Relaxed structures from a DFT study of Os on W's site in free-standing monolayer 2H-WS2

They can include metastable forms and reference structures, such as a clean host or a free molecule. Learned potentials proposed many of the starting structures, and made any amorphous part.

A slab (OsS72W35, charge -1, net moment 1 μB), relaxed in r2SCAN+rVV10:
108
Lattice="19.0199 0 0 -9.5099 16.4717 0 0 0 19" pbc="T T F"
S 7.856 15.598 7.845
S 3.159 1.793 7.935
S 6.333 1.82 7.917
S 9.492 1.83 7.907
S 12.64 1.837 7.895
S 15.78 1.875 7.873
S 1.567 4.527 7.909
S -1.596 4.586 7.876
S 4.744 4.555 7.914
S 7.912 4.576 7.908
S 11.076 4.587 7.902
S 14.24 4.602 7.897
S -3.17 7.321 7.9
S 0.003 7.304 7.906
S 3.167 7.303 7.905
S 6.335 7.322 7.903
S 9.502 7.333 7.903
S 12.671 7.336 7.901
S -4.738 10.061 7.905
S -1.572 10.055 7.905
S 1.592 10.056 7.902
S 4.762 10.071 7.9
S 7.935 10.087 7.901
S 11.1 10.082 7.902
S -6.298 12.797 7.922
S -3.143 12.796 7.912
S 0.01 12.801 7.906
S 3.171 12.809 7.898
S 6.351 12.837 7.887
S 9.535 12.856 7.908
S -7.815 15.514 7.896
S -4.709 15.534 7.927
S -1.571 15.546 7.913
S 1.576 15.553 7.9
S 4.717 15.559 7.863
S -0.079 1.744 7.968
W 15.761 0.065 9.419
W 4.757 13.744 9.447
W 7.93 13.784 9.434
W 1.548 2.708 9.478
W 4.748 2.727 9.482
W 7.914 2.745 9.474
W 11.071 2.754 9.464
W 14.219 2.767 9.454
W 17.323 2.785 9.451
W -3.17 5.495 9.461
W -0.012 5.468 9.464
W 3.156 5.468 9.468
W 6.329 5.491 9.469
W 9.497 5.501 9.466
W 12.661 5.508 9.462
W -4.752 8.236 9.465
W -1.582 8.226 9.466
W 1.588 8.226 9.465
W 4.754 8.236 9.463
W 7.92 8.25 9.462
W 11.089 8.251 9.464
W -6.321 10.966 9.472
W -3.151 10.968 9.472
W 0.013 10.97 9.468
W 3.175 10.98 9.461
W 6.347 11.003 9.456
W 9.521 11.009 9.462
W -7.859 13.735 9.491
W -4.71 13.704 9.488
W -1.565 13.714 9.476
W 1.59 13.724 9.465
W -6.286 16.41 9.51
W -3.141 16.462 9.485
W 0.003 16.468 9.471
W 3.157 16.467 9.458
Os -9.153 16.37 9.561
S 7.994 15.672 10.893
S -0.061 1.766 10.979
S 3.161 1.814 11.046
S 6.341 1.828 11.044
S 9.502 1.832 11.032
S 12.65 1.835 11.022
S 15.782 1.853 11.014
S 1.567 4.543 11.028
S -1.602 4.577 11.042
S 4.744 4.568 11.032
S 7.915 4.583 11.03
S 11.08 4.587 11.026
S 14.243 4.595 11.021
S -3.17 7.316 11.027
S 0.002 7.303 11.023
S 3.169 7.308 11.025
S 6.337 7.329 11.026
S 9.501 7.335 11.025
S 12.671 7.332 11.026
S -1.568 10.05 11.032
S -4.739 10.052 11.034
S 1.598 10.056 11.028
S 4.766 10.076 11.02
S 7.93 10.091 11.018
S 11.092 10.079 11.029
S -6.297 12.775 11.045
S -3.134 12.787 11.046
S 0.021 12.798 11.033
S 3.185 12.814 11.019
S 6.361 12.853 11.003
S 9.503 12.851 11.016
S -1.558 15.545 11.042
S 1.59 15.553 11.03
S 4.75 15.566 11.021
S -4.686 15.528 11.063
S -7.767 15.465 11.155

A slab (OsS72W35, charge -1, net moment 3 μB), relaxed in r2SCAN+rVV10:
108
Lattice="19.0199 0 0 -9.5099 16.4717 0 0 0 19" pbc="T T F"
S 3.177 1.834 7.94
S 6.343 1.828 7.938
S 9.509 1.827 7.938
S 12.675 1.828 7.938
S 15.841 1.834 7.939
S -1.582 4.586 7.928
S 1.581 4.586 7.928
S 4.755 4.578 7.938
S 7.924 4.574 7.938
S 11.094 4.574 7.938
S 14.263 4.578 7.938
S -3.17 7.321 7.938
S -0.001 7.326 7.938
S 3.168 7.321 7.938
S 6.338 7.32 7.938
S 9.509 7.32 7.938
S 12.68 7.32 7.938
S -4.754 10.065 7.938
S -1.585 10.065 7.937
S 1.583 10.065 7.937
S 4.752 10.065 7.938
S 7.922 10.062 7.937
S 11.097 10.062 7.937
S -6.329 12.807 7.928
S -3.165 12.807 7.938
S -0.001 12.809 7.937
S 3.163 12.807 7.938
S 6.327 12.807 7.928
S 9.509 12.801 7.939
S -4.747 15.547 7.928
S 4.746 15.547 7.928
S -1.585 15.554 7.938
S 1.583 15.554 7.938
S -0.001 1.831 7.959
S -7.924 15.555 7.958
S 7.921 15.554 7.958
W 3.215 0.009 9.5
W 15.804 0.009 9.5
W 4.759 2.747 9.5
W 7.926 2.743 9.5
W 11.092 2.743 9.5
W 14.259 2.747 9.5
W 1.616 2.778 9.5
W 17.402 2.778 9.5
W -3.165 5.492 9.5
W -0.001 5.496 9.5
W 3.163 5.492 9.5
W 6.339 5.492 9.5
W 9.509 5.489 9.5
W 12.679 5.492 9.5
W -4.755 8.235 9.5
W -1.586 8.238 9.5
W 1.584 8.238 9.5
W 4.753 8.235 9.5
W 7.922 8.233 9.5
W 11.096 8.233 9.5
W -6.336 10.984 9.5
W -3.168 10.978 9.5
W -0.001 10.98 9.5
W 3.166 10.978 9.5
W 6.334 10.984 9.5
W 9.509 10.974 9.5
W -4.75 13.722 9.5
W -1.582 13.724 9.5
W 1.581 13.724 9.5
W 4.748 13.722 9.5
W 7.911 13.681 9.5
W 11.107 13.681 9.5
W -3.172 16.464 9.5
W -0.001 16.469 9.5
W 3.17 16.464 9.5
Os 9.509 16.469 9.503
S -0.001 1.827 11.039
S -7.926 15.556 11.039
S 7.924 15.556 11.04
S 3.177 1.834 11.06
S 6.343 1.828 11.062
S 9.509 1.828 11.062
S 12.675 1.828 11.062
S 15.841 1.834 11.06
S -1.583 4.585 11.072
S 1.581 4.586 11.072
S 4.756 4.578 11.062
S 7.924 4.574 11.061
S 11.094 4.574 11.061
S 14.263 4.578 11.062
S -3.17 7.321 11.062
S -0.001 7.326 11.062
S 3.168 7.321 11.063
S 6.338 7.32 11.062
S 9.509 7.32 11.061
S 12.68 7.32 11.062
S -4.754 10.065 11.062
S -1.585 10.065 11.064
S 1.583 10.065 11.064
S 4.752 10.065 11.062
S 7.922 10.062 11.062
S 11.096 10.062 11.062
S -6.33 12.807 11.072
S -3.165 12.807 11.062
S -0.001 12.809 11.064
S 3.163 12.807 11.062
S 6.328 12.807 11.072
S 9.509 12.8 11.06
S -4.748 15.547 11.072
S 4.746 15.547 11.072
S -1.585 15.554 11.062
S 1.583 15.554 11.062

A slab (OsS72W35, charge -1, net moment 1 μB), relaxed in HSE06:
108
Lattice="18.9535 0 0 -9.4768 16.4142 0 0 0 19" pbc="T T F"
S 3.148 1.788 7.943
S 6.31 1.816 7.924
S 9.457 1.826 7.914
S 12.593 1.834 7.901
S 15.718 1.874 7.878
S 1.561 4.511 7.917
S 4.726 4.541 7.921
S -1.594 4.569 7.886
S 7.883 4.563 7.915
S 11.035 4.574 7.908
S 14.189 4.591 7.903
S -3.158 7.298 7.907
S 0.002 7.278 7.914
S 3.155 7.278 7.913
S 6.313 7.299 7.91
S 9.468 7.31 7.909
S 12.626 7.313 7.908
S -4.721 10.027 7.912
S -1.565 10.02 7.912
S 1.587 10.021 7.909
S 4.745 10.037 7.907
S 11.061 10.05 7.909
S 7.906 10.054 7.907
S -6.272 12.751 7.927
S -3.129 12.752 7.919
S 0.012 12.757 7.913
S 3.161 12.767 7.904
S 6.328 12.794 7.893
S 9.502 12.814 7.914
S -7.779 15.458 7.909
S -4.687 15.48 7.933
S -1.564 15.493 7.919
S 1.57 15.5 7.906
S 4.699 15.509 7.871
S 7.827 15.546 7.852
S -0.08 1.732 7.978
W 15.706 0.073 9.421
W 4.741 13.697 9.448
W 7.9 13.738 9.434
W 9.48 -0.002 9.473
W 12.619 -0.001 9.459
W 1.541 2.698 9.481
W 4.732 2.72 9.485
W 7.885 2.738 9.476
W 11.03 2.748 9.466
W 14.164 2.762 9.455
W 17.259 2.77 9.455
W -0.012 5.449 9.467
W -3.162 5.48 9.463
W 3.144 5.45 9.471
W 6.306 5.474 9.471
W 9.462 5.485 9.467
W 12.614 5.492 9.464
W -4.736 8.208 9.467
W -1.576 8.198 9.469
W 1.582 8.197 9.468
W 4.737 8.209 9.466
W 7.892 8.224 9.464
W 11.049 8.225 9.466
W -6.298 10.929 9.474
W -3.138 10.93 9.475
W 0.014 10.932 9.47
W 3.165 10.943 9.464
W 6.325 10.967 9.458
W 9.487 10.973 9.463
W -7.827 13.683 9.492
W -4.69 13.656 9.49
W -1.557 13.667 9.478
W 1.586 13.678 9.467
W -6.255 16.354 9.513
W -3.128 16.406 9.487
Os -9.118 16.306 9.567
S 7.964 15.623 10.888
S -0.066 1.753 10.973
S 3.149 1.809 11.043
S 6.319 1.823 11.042
S 9.467 1.828 11.03
S 12.602 1.832 11.018
S 15.719 1.851 11.012
S 1.56 4.526 11.027
S -1.6 4.561 11.039
S 4.727 4.554 11.03
S 7.887 4.569 11.028
S 11.039 4.574 11.023
S 14.19 4.583 11.018
S -3.16 7.293 11.026
S 0.002 7.278 11.022
S 3.157 7.284 11.023
S 6.314 7.305 11.023
S 9.467 7.312 11.022
S 12.625 7.31 11.023
S -4.722 10.018 11.032
S -1.561 10.016 11.03
S 1.593 10.023 11.025
S 4.749 10.043 11.018
S 11.053 10.047 11.026
S 7.901 10.058 11.015
S -6.271 12.73 11.043
S -3.12 12.742 11.044
S 0.023 12.755 11.031
S 3.175 12.772 11.016
S 6.339 12.811 11
S 9.468 12.809 11.012
S -1.551 15.492 11.04
S 1.584 15.5 11.027
S 4.731 15.516 11.017
S -7.731 15.408 11.148
S -4.664 15.473 11.061

A slab (OsS72W35, charge -1, net moment 3 μB), relaxed in HSE06:
108
Lattice="18.9535 0 0 -9.4768 16.4142 0 0 0 19" pbc="T T F"
S 3.169 1.83 7.945
S 6.323 1.822 7.943
S 9.477 1.822 7.942
S 12.631 1.822 7.943
S 15.784 1.829 7.945
S -1.578 4.573 7.933
S 1.578 4.572 7.933
S 4.74 4.564 7.943
S 7.897 4.559 7.943
S 11.056 4.559 7.943
S 14.214 4.564 7.943
S -3.158 7.298 7.942
S 0 7.302 7.943
S 3.158 7.298 7.942
S 6.317 7.296 7.942
S 9.477 7.295 7.943
S 12.637 7.296 7.942
S -4.735 10.03 7.942
S -1.578 10.031 7.941
S 1.578 10.031 7.941
S 4.735 10.03 7.942
S 7.894 10.027 7.943
S 11.06 10.027 7.943
S -6.306 12.761 7.933
S -3.153 12.763 7.943
S 0 12.765 7.941
S 3.153 12.763 7.943
S 6.305 12.761 7.933
S 9.477 12.754 7.945
S -4.728 15.494 7.933
S -1.578 15.5 7.942
S 1.577 15.5 7.942
S 4.728 15.494 7.933
S 0 1.825 7.965
S -7.896 15.501 7.965
S 7.896 15.501 7.966
Os 0 -0.001 9.503
W 3.207 0.011 9.5
W 15.747 0.011 9.5
W 4.745 2.739 9.5
W 7.9 2.735 9.5
W 11.054 2.735 9.5
W 14.208 2.739 9.5
W 1.613 2.771 9.5
W 17.34 2.771 9.5
W -3.154 5.476 9.5
W 0 5.479 9.5
W 3.154 5.476 9.5
W 6.319 5.474 9.5
W 9.477 5.471 9.5
W 12.635 5.474 9.5
W -4.737 8.208 9.5
W -1.58 8.211 9.5
W 1.58 8.211 9.5
W 4.737 8.208 9.5
W 7.895 8.205 9.5
W 11.058 8.205 9.5
W -6.311 10.944 9.5
W -3.155 10.94 9.5
W 0 10.942 9.5
W 3.155 10.94 9.5
W 6.311 10.944 9.5
W 9.477 10.935 9.5
W 7.883 13.631 9.5
W 11.07 13.631 9.5
W -4.731 13.674 9.5
W -1.576 13.676 9.5
W 1.576 13.676 9.5
W 4.731 13.674 9.5
W -3.157 16.407 9.5
W 0 16.412 9.5
W 3.157 16.407 9.5
S 0 1.823 11.033
S -7.897 15.502 11.033
S 7.898 15.502 11.033
S 3.169 1.83 11.055
S 6.323 1.822 11.057
S 9.477 1.822 11.058
S 12.631 1.822 11.057
S 15.784 1.829 11.055
S -1.578 4.572 11.067
S 1.578 4.572 11.067
S 4.74 4.564 11.057
S 7.897 4.559 11.057
S 11.056 4.559 11.057
S 14.214 4.564 11.057
S -3.158 7.298 11.058
S 0 7.302 11.058
S 3.158 7.298 11.058
S 6.317 7.296 11.058
S 9.477 7.295 11.057
S 12.637 7.295 11.058
S -4.735 10.03 11.058
S -1.578 10.031 11.059
S 1.578 10.031 11.059
S 4.735 10.03 11.058
S 7.894 10.027 11.057
S 11.06 10.027 11.057
S -6.306 12.761 11.067
S -3.153 12.763 11.058
S 0 12.765 11.059
S 3.153 12.763 11.058
S 6.305 12.761 11.067
S 9.477 12.754 11.055
S -4.728 15.494 11.067
S -1.577 15.5 11.058
S 1.577 15.5 11.058
S 4.728 15.494 11.067

A slab (OsS72W35, charge -2), relaxed in r2SCAN+rVV10:
108
Lattice="19.0199 0 0 -9.5099 16.4717 0 0 0 19" pbc="T T F"
S -0.08 2.071 7.683
S 3.121 1.744 7.929
S 6.318 1.804 7.933
S 9.489 1.825 7.933
S 12.646 1.834 7.925
S 15.774 1.85 7.884
S 1.579 4.606 7.883
S 4.738 4.551 7.926
S 7.908 4.573 7.937
S 11.073 4.586 7.938
S 14.234 4.613 7.92
S -1.627 4.659 7.866
S 3.174 7.33 7.931
S 6.339 7.326 7.948
S -3.177 7.351 7.937
S 0.002 7.354 7.918
S 1.602 10.078 7.943
S 0.017 12.807 7.95
S -1.578 15.536 7.946
S 1.588 15.552 7.936
S 4.756 15.552 7.925
S 9.504 7.334 7.962
S 12.669 7.342 7.96
S -4.74 10.063 7.978
S -1.573 10.075 7.954
S 4.776 10.083 7.956
S 7.946 10.09 7.985
S 11.1 10.08 7.999
S -6.3 12.771 8.02
S -3.15 12.793 7.975
S 3.196 12.819 7.955
S 6.393 12.852 7.978
S -7.878 15.458 8.041
S -4.743 15.508 7.993
S 9.552 12.837 8.051
S 8.02 15.711 8.102
W 1.495 2.727 9.373
W 17.359 2.803 9.369
W -0.016 5.506 9.446
W 15.764 0.077 9.502
W 4.717 2.711 9.481
W 7.9 2.736 9.494
W 11.071 2.748 9.492
W 14.231 2.777 9.472
W -3.179 5.52 9.482
W 3.154 5.486 9.477
W 6.319 5.48 9.495
W 9.491 5.488 9.506
W 12.661 5.502 9.502
W -4.746 8.232 9.525
W -1.577 8.24 9.503
W 1.59 8.24 9.495
W 4.752 8.237 9.506
W 7.916 8.238 9.525
W 11.09 8.236 9.536
W -3.142 10.968 9.537
W 0.021 10.98 9.514
W 3.182 10.986 9.513
W 6.35 10.997 9.532
W -1.559 13.715 9.522
W 1.598 13.729 9.508
W 4.774 13.743 9.521
W -3.15 16.458 9.514
W 0.001 16.468 9.499
W 3.171 16.469 9.494
W -6.306 10.945 9.568
W 9.523 10.982 9.572
W -7.804 13.683 9.645
W -4.707 13.683 9.567
W 7.923 13.776 9.58
W -6.332 16.39 9.57
Os 9.731 16.005 9.77
S -0.068 1.668 10.807
S 3.078 1.84 11.018
S 12.664 1.844 11.046
S 15.832 1.903 11.017
S 1.543 4.525 10.987
S 4.721 4.547 11.04
S -1.586 4.566 11.006
S 14.253 4.593 11.049
S 0.008 7.304 11.048
S 6.309 1.829 11.057
S 9.493 1.831 11.055
S 7.899 4.564 11.058
S 11.078 4.572 11.061
S -3.153 7.313 11.071
S 3.16 7.302 11.054
S 6.322 7.304 11.068
S 9.494 7.307 11.082
S 12.68 7.31 11.083
S -4.712 10.03 11.111
S 11.103 10.042 11.123
S -1.551 10.051 11.083
S 1.601 10.059 11.071
S 4.756 10.064 11.077
S 7.914 10.059 11.101
S -3.109 12.788 11.111
S 0.031 12.807 11.078
S 3.183 12.82 11.073
S 6.339 12.823 11.105
S -4.687 15.542 11.104
S -1.56 15.554 11.075
S 1.592 15.565 11.062
S 4.738 15.578 11.089
S 7.87 15.599 11.126
S -6.238 12.729 11.17
S 9.519 12.797 11.152
S -7.687 15.43 11.317

A slab (OsS72W35, charge -2), relaxed in r2SCAN+rVV10:
108
Lattice="19.0199 0 0 -9.5099 16.4717 0 0 0 19" pbc="T T F"
S 6.358 1.826 7.94
S 9.523 1.823 7.94
S 12.7 1.818 7.943
S 15.881 1.812 7.946
S 0.062 1.905 7.931
S 3.202 1.858 7.938
S -1.573 4.587 7.938
S 1.595 4.627 7.914
S 4.768 4.588 7.94
S 7.936 4.571 7.94
S 11.11 4.566 7.941
S 14.285 4.563 7.943
S -3.166 7.328 7.937
S -0.001 7.338 7.94
S 3.172 7.332 7.937
S 6.344 7.318 7.939
S 9.519 7.313 7.94
S 12.692 7.312 7.94
S 7.92 10.048 7.94
S -4.76 10.075 7.941
S -1.592 10.075 7.937
S 1.576 10.071 7.937
S 4.745 10.058 7.937
S 11.107 10.051 7.94
S -6.354 12.829 7.924
S -3.185 12.819 7.945
S -0.011 12.813 7.937
S 3.155 12.804 7.94
S 6.301 12.776 7.914
S 9.502 12.768 7.938
S 1.581 15.549 7.937
S 4.752 15.54 7.938
S 7.894 15.465 7.932
S -4.778 15.559 7.924
S -1.595 15.556 7.941
S -8.094 15.653 8.071
W 3.21 0.051 9.5
Os 18.728 0.17 9.5
W 7.941 2.741 9.5
W 11.111 2.734 9.5
W 14.292 2.729 9.5
W -1.537 2.769 9.5
W 1.68 2.842 9.5
W 4.779 2.752 9.5
W -3.159 5.5 9.5
W 0.012 5.509 9.5
W 3.166 5.509 9.5
W 6.353 5.493 9.5
W 9.52 5.484 9.5
W 12.697 5.481 9.5
W -4.75 8.239 9.5
W -1.588 8.248 9.5
W 1.585 8.246 9.5
W 4.756 8.235 9.5
W 7.928 8.222 9.5
W 11.106 8.223 9.5
W -6.34 10.999 9.5
W -3.175 10.986 9.5
W -0.01 10.986 9.5
W 3.161 10.975 9.5
W 6.321 10.975 9.5
W 9.516 10.955 9.5
W 7.889 13.594 9.5
W -4.778 13.739 9.5
W -1.592 13.728 9.5
W 1.573 13.722 9.5
W 4.745 13.707 9.5
W 11.069 13.665 9.5
W 6.344 16.418 9.5
W -3.187 16.462 9.5
W 0 16.465 9.5
W 3.168 16.457 9.5
S -8.094 15.654 10.93
S 6.359 1.826 11.061
S 9.523 1.823 11.06
S 12.7 1.818 11.057
S 15.88 1.812 11.054
S 0.062 1.904 11.069
S 3.202 1.858 11.062
S -1.573 4.587 11.062
S 1.595 4.627 11.086
S 4.768 4.588 11.06
S 7.936 4.571 11.06
S 11.11 4.566 11.059
S 14.285 4.563 11.058
S -3.166 7.328 11.063
S -0.001 7.338 11.061
S 3.172 7.332 11.063
S 6.344 7.318 11.062
S 9.519 7.313 11.06
S 12.692 7.312 11.06
S 7.92 10.048 11.06
S -4.76 10.075 11.06
S -1.592 10.075 11.064
S 1.577 10.071 11.063
S 4.745 10.058 11.063
S 11.107 10.051 11.061
S -6.354 12.829 11.076
S -3.185 12.819 11.056
S -0.011 12.813 11.063
S 3.155 12.804 11.06
S 6.301 12.776 11.086
S 9.501 12.768 11.063
S 1.581 15.549 11.063
S 4.752 15.54 11.062
S 7.894 15.465 11.067
S -4.777 15.559 11.076
S -1.595 15.556 11.06

A slab (OsS72W35, charge -2, net moment 2 μB), relaxed in r2SCAN+rVV10:
108
Lattice="19.0199 0 0 -9.5099 16.4717 0 0 0 19" pbc="T T F"
S -7.769 15.462 7.847
S -6.281 12.763 7.944
S 4.726 15.56 7.949
S 3.132 1.823 8.001
S 6.326 1.828 7.981
S 9.498 1.831 7.98
S 12.661 1.838 7.985
S 15.817 1.875 7.992
S -1.586 4.568 7.994
S 1.562 4.56 7.996
S 4.736 4.566 7.989
S 7.911 4.573 7.981
S 11.083 4.578 7.981
S 14.253 4.595 7.987
S -3.161 7.314 7.98
S 0.002 7.31 7.989
S 3.164 7.313 7.983
S 6.331 7.318 7.978
S 9.502 7.321 7.974
S 12.678 7.321 7.976
S -4.731 10.045 7.965
S -1.569 10.055 7.972
S 1.591 10.061 7.974
S 4.755 10.068 7.971
S 7.923 10.073 7.968
S 11.1 10.061 7.962
S -3.136 12.793 7.962
S 0.014 12.804 7.972
S 3.173 12.812 7.974
S 6.341 12.824 7.959
S 9.519 12.816 7.953
S -4.715 15.54 7.968
S -1.572 15.55 7.973
S 1.581 15.558 7.976
S 7.882 15.608 7.971
S -0.035 1.685 8.15
Os 9.679 16.076 9.436
W 15.741 0.06 9.536
W 4.738 2.73 9.547
W 7.914 2.743 9.542
W 11.076 2.749 9.543
W 3.152 5.488 9.55
W 6.327 5.488 9.542
W 9.498 5.492 9.539
W 12.666 5.501 9.543
W -4.748 8.231 9.536
W -1.58 8.237 9.542
W 1.587 8.238 9.543
W 4.752 8.24 9.538
W 7.919 8.242 9.532
W 11.092 8.241 9.531
W -6.317 10.956 9.521
W -3.151 10.969 9.531
W 0.01 10.976 9.536
W 3.174 10.981 9.534
W 6.339 10.994 9.527
W 9.519 10.99 9.517
W -7.843 13.708 9.493
W -4.719 13.699 9.52
W -1.568 13.717 9.533
W 1.589 13.727 9.536
W 4.758 13.739 9.529
W 7.912 13.762 9.506
W -6.318 16.425 9.521
W -3.155 16.46 9.536
W -0.001 16.469 9.54
W 3.163 16.462 9.54
W 1.572 2.768 9.591
W 14.238 2.769 9.551
W 17.362 2.779 9.589
W -3.167 5.499 9.551
W -0.009 5.488 9.563
S 7.931 15.641 11.021
S 3.153 1.791 11.101
S 6.331 1.82 11.103
S 9.497 1.828 11.103
S 12.654 1.832 11.105
S 15.795 1.852 11.123
S -1.599 4.6 11.142
S 1.576 4.592 11.137
S 4.743 4.567 11.104
S 7.913 4.575 11.101
S 11.08 4.581 11.102
S 14.246 4.599 11.111
S -3.168 7.327 11.106
S 0.002 7.329 11.109
S 3.17 7.324 11.104
S 6.336 7.326 11.097
S 9.503 7.329 11.093
S 12.673 7.331 11.098
S -4.74 10.057 11.093
S -1.574 10.065 11.1
S 1.594 10.069 11.101
S 4.762 10.077 11.095
S 7.931 10.083 11.082
S 11.096 10.074 11.084
S -6.304 12.78 11.079
S -3.148 12.796 11.093
S 0.012 12.806 11.098
S 3.18 12.813 11.091
S 6.361 12.838 11.083
S 9.525 12.831 11.058
S -7.833 15.487 11.112
S -4.731 15.529 11.084
S -1.577 15.545 11.1
S 4.733 15.549 11.12
S 1.582 15.553 11.102
S -0.031 1.856 11.153

A slab (OsS72W35, charge +2), relaxed in HSE06:
108
Lattice="18.9535 0 0 -9.4768 16.4142 0 0 0 19" pbc="T T F"
S 3.152 1.82 7.941
S 6.315 1.825 7.94
S 9.475 1.825 7.94
S 12.634 1.825 7.939
S 15.796 1.821 7.941
S -1.58 4.563 7.939
S 1.576 4.562 7.939
S 4.738 4.557 7.94
S 7.896 4.559 7.94
S 11.054 4.559 7.94
S 14.211 4.557 7.94
S -3.163 7.293 7.941
S -0.002 7.296 7.94
S 3.159 7.293 7.941
S 6.318 7.293 7.94
S 9.475 7.293 7.94
S 12.632 7.293 7.94
S -4.742 10.028 7.941
S -1.582 10.029 7.94
S 1.578 10.029 7.941
S 4.739 10.028 7.941
S 7.897 10.028 7.939
S 11.052 10.029 7.94
S -6.315 12.764 7.939
S -3.159 12.765 7.94
S -0.002 12.766 7.941
S 3.155 12.764 7.94
S 6.312 12.764 7.939
S 9.476 12.769 7.941
S -4.737 15.498 7.939
S -1.582 15.504 7.941
S 1.578 15.503 7.941
S 4.734 15.498 7.939
S -0.003 1.806 7.964
S -7.914 15.509 7.963
S 7.909 15.509 7.961
W 6.314 0.002 9.5
W 9.475 0.003 9.5
W 12.636 0.003 9.5
W -1.579 2.745 9.5
W 1.573 2.743 9.5
W 4.734 2.733 9.5
W 7.895 2.735 9.5
W 11.054 2.736 9.5
W 14.214 2.733 9.5
W -0.002 5.472 9.5
W 3.159 5.466 9.5
W 6.317 5.47 9.5
W 9.475 5.47 9.5
W 12.633 5.47 9.5
W 15.791 5.467 9.5
W -1.582 8.205 9.5
W 1.579 8.205 9.5
W 4.74 8.204 9.5
W 7.897 8.205 9.5
W 11.054 8.205 9.5
W 14.21 8.204 9.5
W -3.162 10.941 9.5
W -0.002 10.941 9.5
W 3.158 10.941 9.5
W 6.32 10.941 9.5
W 9.474 10.943 9.5
W 12.63 10.941 9.5
W -7.889 13.675 9.5
W -4.739 13.676 9.5
W -1.581 13.679 9.5
W 1.578 13.679 9.5
W 4.734 13.676 9.5
W 7.886 13.678 9.5
W -6.315 16.404 9.501
W 6.312 16.405 9.5
Os 9.473 16.412 9.5
S -0.003 1.806 11.037
S -7.914 15.508 11.037
S 7.909 15.509 11.039
S 3.152 1.82 11.059
S 6.316 1.825 11.06
S 9.475 1.825 11.06
S 12.634 1.825 11.06
S 15.796 1.821 11.059
S -1.581 4.564 11.061
S 1.576 4.563 11.061
S 4.738 4.557 11.06
S 7.896 4.559 11.06
S 11.054 4.559 11.06
S 14.211 4.557 11.06
S -3.163 7.293 11.058
S -0.002 7.296 11.059
S 3.159 7.293 11.059
S 6.318 7.293 11.06
S 9.475 7.293 11.06
S 12.632 7.293 11.06
S -4.742 10.028 11.059
S -1.582 10.029 11.059
S 1.578 10.029 11.059
S 4.739 10.029 11.058
S 7.897 10.029 11.06
S 11.053 10.028 11.06
S -6.315 12.763 11.061
S -3.159 12.764 11.06
S -0.002 12.766 11.059
S 3.155 12.764 11.06
S 6.312 12.764 11.061
S 9.476 12.769 11.059
S -4.737 15.497 11.061
S -1.581 15.504 11.059
S 1.578 15.503 11.058
S 4.734 15.498 11.061

A slab (OsS72W35, charge +1, net moment 1 μB), relaxed in HSE06:
108
Lattice="18.9535 0 0 -9.4768 16.4142 0 0 0 19" pbc="T T F"
S 3.194 1.844 7.937
S 6.336 1.829 7.94
S 9.484 1.826 7.94
S 12.638 1.821 7.94
S 15.803 1.811 7.944
S -1.569 4.542 7.941
S 1.585 4.566 7.929
S 4.752 4.572 7.94
S 7.907 4.565 7.94
S 11.062 4.561 7.941
S 14.22 4.552 7.942
S -3.16 7.287 7.943
S -0.002 7.289 7.943
S 3.16 7.294 7.941
S 6.323 7.3 7.94
S 9.481 7.299 7.941
S 12.637 7.296 7.941
S -4.746 10.034 7.943
S -1.586 10.027 7.941
S 1.571 10.024 7.941
S 4.731 10.024 7.941
S 7.896 10.034 7.94
S 11.052 10.038 7.942
S -6.328 12.784 7.941
S -3.165 12.768 7.943
S -0.009 12.763 7.941
S 3.142 12.757 7.939
S 6.293 12.75 7.94
S 9.47 12.78 7.944
S -4.73 15.504 7.929
S -1.58 15.503 7.941
S 1.57 15.499 7.941
S 4.712 15.489 7.94
S 7.837 15.468 7.923
S 0.029 1.761 7.991
S -7.937 15.559 7.991
W 3.211 0.036 9.5
W 6.321 0.002 9.5
W 9.475 0.001 9.5
W -1.566 2.723 9.5
W 4.763 2.75 9.5
W 7.91 2.741 9.5
W 11.063 2.736 9.5
W 14.219 2.726 9.5
W 1.636 2.762 9.5
W -3.152 5.458 9.5
W 0.005 5.461 9.5
W 3.162 5.472 9.5
W 6.329 5.479 9.5
W 9.484 5.475 9.5
W 12.641 5.471 9.5
W -1.583 8.202 9.5
W 1.578 8.202 9.5
W 4.739 8.205 9.5
W 7.901 8.212 9.5
W 11.058 8.211 9.5
W 14.213 8.206 9.5
W -3.165 10.942 9.5
W -0.008 10.938 9.5
W 3.15 10.936 9.5
W 6.311 10.934 9.5
W -6.326 10.955 9.5
W 9.47 10.951 9.5
W -7.901 13.697 9.5
W -4.745 13.688 9.5
W -1.585 13.68 9.5
W 1.569 13.674 9.5
W 4.716 13.666 9.5
W 7.861 13.674 9.5
Os 9.334 16.331 9.5
W 3.147 16.412 9.5
W 6.296 16.385 9.5
S 0.029 1.761 11.008
S -7.937 15.558 11.009
S 3.194 1.844 11.063
S 6.336 1.829 11.06
S 9.484 1.826 11.059
S 12.638 1.821 11.06
S 15.803 1.811 11.056
S -1.569 4.542 11.059
S 1.585 4.566 11.07
S 4.752 4.572 11.06
S 7.907 4.565 11.059
S 11.062 4.561 11.059
S 14.22 4.552 11.057
S -3.16 7.287 11.057
S -0.002 7.289 11.057
S 3.16 7.294 11.059
S 6.323 7.3 11.059
S 9.481 7.299 11.059
S 12.637 7.296 11.059
S -4.746 10.034 11.057
S -1.587 10.027 11.059
S 1.571 10.025 11.059
S 4.731 10.024 11.059
S 7.896 10.034 11.06
S 11.052 10.038 11.057
S -6.328 12.784 11.059
S -3.165 12.768 11.057
S -0.009 12.763 11.059
S 3.142 12.757 11.061
S 6.293 12.75 11.06
S 9.47 12.78 11.056
S -4.73 15.504 11.07
S -1.58 15.504 11.059
S 1.57 15.499 11.059
S 4.712 15.489 11.06
S 7.837 15.467 11.077
